Relaxed structures from a DFT study of gaseous Zn(tBu)2; name: bis(tert-butyl)zinc

They can include metastable forms and fragments. An ion may have rearranged or come apart. Learned potentials proposed many of the starting structures.

The neutral form of Zn(tBu)2 (8 C, 18 H and 1 Zn atoms, singlet), relaxed in ωB97X-D3(BJ):
27
pbc="F F F"
Zn 0 0 0
C -1.388 -2.516 0.212
C -1.243 -1.186 0.969
C -2.62 -0.514 1.08
C -0.701 -1.464 2.38
H -2.084 -3.195 0.744
H -0.426 -3.048 0.118
H -1.79 -2.373 -0.805
H -2.574 0.44 1.631
H -3.332 -1.168 1.623
H -3.062 -0.306 0.09
H -1.388 -2.13 2.94
H -0.592 -0.54 2.973
H 0.284 -1.963 2.356
C 1.979 2.093 0.029
C 1.243 1.186 -0.969
C 2.271 0.343 -1.74
C 0.458 2.058 -1.961
H 2.573 1.514 0.758
H 1.285 2.734 0.6
H 2.683 2.767 -0.499
H 2.874 -0.293 -1.069
H 2.978 0.995 -2.292
H 1.793 -0.318 -2.483
H -0.078 1.454 -2.713
H -0.286 2.697 -1.455
H 1.142 2.733 -2.516

The cation of Zn(tBu)2 (8 C, 18 H and 1 Zn atoms, charge +1, doublet), relaxed in ωB97X-D3(BJ):
27
pbc="F F F"
Zn -0.001 -0.003 0.002
C -0.131 1.72 2.284
C 0.917 0.785 1.705
C 1.211 -0.435 2.56
C 2.151 1.485 1.163
H 0.293 2.178 3.199
H -1.05 1.195 2.586
H -0.389 2.545 1.603
H 0.3 -0.973 2.864
H 1.905 -1.138 2.075
H 1.704 -0.087 3.489
H 2.692 1.931 2.02
H 1.906 2.308 0.475
H 2.85 0.793 0.669
C -2.176 -1.448 -1.172
C -0.917 -0.786 -1.704
C -1.169 0.432 -2.575
C 0.113 -1.754 -2.261
H -2.717 -1.888 -2.031
H -2.863 -0.733 -0.693
H -1.962 -2.271 -0.473
H -1.85 1.158 -2.105
H -1.658 0.088 -3.507
H -0.24 0.943 -2.872
H 1.05 -1.256 -2.556
H -0.311 -2.21 -3.176
H 0.341 -2.579 -1.568

The anion of Zn(tBu)2 (8 C, 18 H and 1 Zn atoms, charge -1, doublet), relaxed in ωB97X-D3(BJ):
27
pbc="F F F"
Zn 0.836 -0.24 0.818
C -1.995 -0.188 1.568
C -0.985 -1.201 1.018
C -0.935 -2.41 1.95
C -1.443 -1.657 -0.371
H -3.013 -0.634 1.665
H -2.091 0.697 0.915
H -1.705 0.175 2.571
H -0.224 -3.174 1.589
H -1.934 -2.9 2.039
H -0.61 -2.127 2.965
H -2.44 -2.156 -0.333
H -0.739 -2.383 -0.818
H -1.532 -0.812 -1.076
C 1.594 0.302 -1.958
C 1.335 1.1 -0.676
C 0.142 2.035 -0.902
C 2.57 1.938 -0.352
H 0.718 -0.302 -2.255
H 2.446 -0.391 -1.843
H 1.834 0.973 -2.817
H -0.772 1.48 -1.178
H 0.34 2.764 -1.723
H -0.095 2.626 0.001
H 2.428 2.539 0.563
H 3.457 1.303 -0.182
H 2.814 2.644 -1.181
